Relaxed structures: Im-3m Na(100) on Fm-3m Co2FeAl(110)

4 cells of Na(100) on 3 of Co2FeAl(110), with [01-1] along [001]; the film is strained by +1.2% and −4.6% in the plane and +3.2% along its normal. The learned potential PET-MAD placed the film on the substrate, for up to three pairs of terminations. DFT then relaxed up to 6 Å on each side of the interface, with the rest of the substrate held and the rest of the film rigid, and the same atoms of each slab alone.

The interface (Al18Co36Fe18Na24), relaxed in r2SCAN+rVV10:
96
Lattice="0 5.6437 0 -11.9721 0 0 0 0 36" pbc="T T F"
Al -9.977 0 6.505
Al -5.986 0 6.505
Al -1.995 0 6.505
Co -7.981 1.411 6.505
Co -3.991 1.411 6.505
Co 0 1.411 6.505
Fe -9.977 2.822 6.505
Fe -5.986 2.822 6.505
Fe -1.995 2.822 6.505
Co -7.981 4.233 6.505
Co -3.991 4.233 6.505
Co 0 4.233 6.505
Fe -7.981 0 8.501
Fe -3.991 0 8.501
Fe 0 0 8.501
Co -9.977 1.411 8.501
Co -5.986 1.411 8.501
Co -1.995 1.411 8.501
Al -7.981 2.822 8.501
Al -3.991 2.822 8.501
Al 0 2.822 8.501
Co -9.977 4.233 8.501
Co -5.986 4.233 8.501
Co -1.995 4.233 8.501
Al -9.977 0 10.496
Al -5.986 0 10.496
Al -1.995 0 10.496
Co -7.981 1.411 10.496
Co -3.991 1.411 10.496
Co 0 1.411 10.496
Fe -9.977 2.822 10.496
Fe -5.986 2.822 10.496
Fe -1.995 2.822 10.496
Co -7.981 4.233 10.496
Co -3.991 4.233 10.496
Co 0 4.233 10.496
Fe -7.978 0 12.485
Fe -3.989 0 12.491
Fe 0.001 0 12.486
Co -9.975 1.412 12.497
Co -5.983 1.411 12.502
Co -1.994 1.411 12.502
Al -11.971 2.822 12.475
Al -7.978 2.822 12.476
Al -3.989 2.822 12.481
Co -9.975 4.232 12.497
Co -5.983 4.233 12.502
Co -1.994 4.232 12.502
Al -9.974 0 14.481
Al -5.981 0 14.494
Al -1.994 0 14.49
Co -11.969 1.427 14.477
Co -7.976 1.421 14.476
Co -3.987 1.425 14.488
Fe -9.971 2.822 14.518
Fe -5.979 2.822 14.526
Fe -1.991 2.822 14.528
Co -11.969 4.217 14.477
Co -7.976 4.222 14.476
Co -3.987 4.219 14.489
Fe -0.002 0 16.35
Fe -7.984 0 16.362
Fe -3.992 0 16.376
Co -9.963 1.377 16.522
Co -5.974 1.381 16.542
Co -1.981 1.375 16.54
Al -11.947 2.822 16.512
Al -7.955 2.822 16.494
Al -3.965 2.822 16.526
Co -9.963 4.265 16.523
Co -5.973 4.262 16.542
Co -1.98 4.268 16.541
Na -9.351 2.803 19.135
Na -11.23 5.625 19.058
Na -7.152 5.628 19.093
Na -3.223 5.628 19.147
Na -5.387 2.806 19.25
Na -1.451 2.805 19.188
Na -9.25 5.603 21.993
Na -11.178 2.779 22.064
Na -1.074 5.6 22.314
Na -7.415 2.78 22.389
Na -5.302 5.601 22.549
Na -3.139 2.78 22.629
Na -11.692 2.777 25.441
Na -5.706 2.777 25.441
Na -8.699 5.599 25.441
Na -2.713 5.599 25.441
Na -8.698 2.776 27.568
Na -2.712 2.776 27.568
Na -11.691 5.598 27.568
Na -5.705 5.598 27.568
Na -11.685 2.775 29.797
Na -5.699 2.775 29.797
Na -8.692 5.597 29.797
Na -2.706 5.597 29.797

The strained slab of Im-3m Na(100) alone (Na24), relaxed in r2SCAN+rVV10:
24
Lattice="0 5.6437 0 -11.9721 0 0 0 0 24" pbc="T T F"
Na -8.517 2.766 6.369
Na -2.524 2.767 6.373
Na -11.508 5.589 6.373
Na -5.514 5.588 6.368
Na -11.509 2.769 8.617
Na -5.524 2.769 8.612
Na -8.513 5.591 8.611
Na -2.528 5.591 8.618
Na -8.515 2.77 10.813
Na -2.531 2.769 10.812
Na -11.505 5.591 10.814
Na -5.524 5.592 10.814
Na -11.509 2.771 13.067
Na -5.523 2.771 13.067
Na -8.516 5.593 13.067
Na -2.53 5.593 13.067
Na -8.515 2.77 15.193
Na -2.529 2.77 15.193
Na -11.508 5.592 15.193
Na -5.522 5.592 15.193
Na -11.502 2.769 17.423
Na -5.516 2.769 17.423
Na -8.509 5.591 17.423
Na -2.523 5.591 17.423
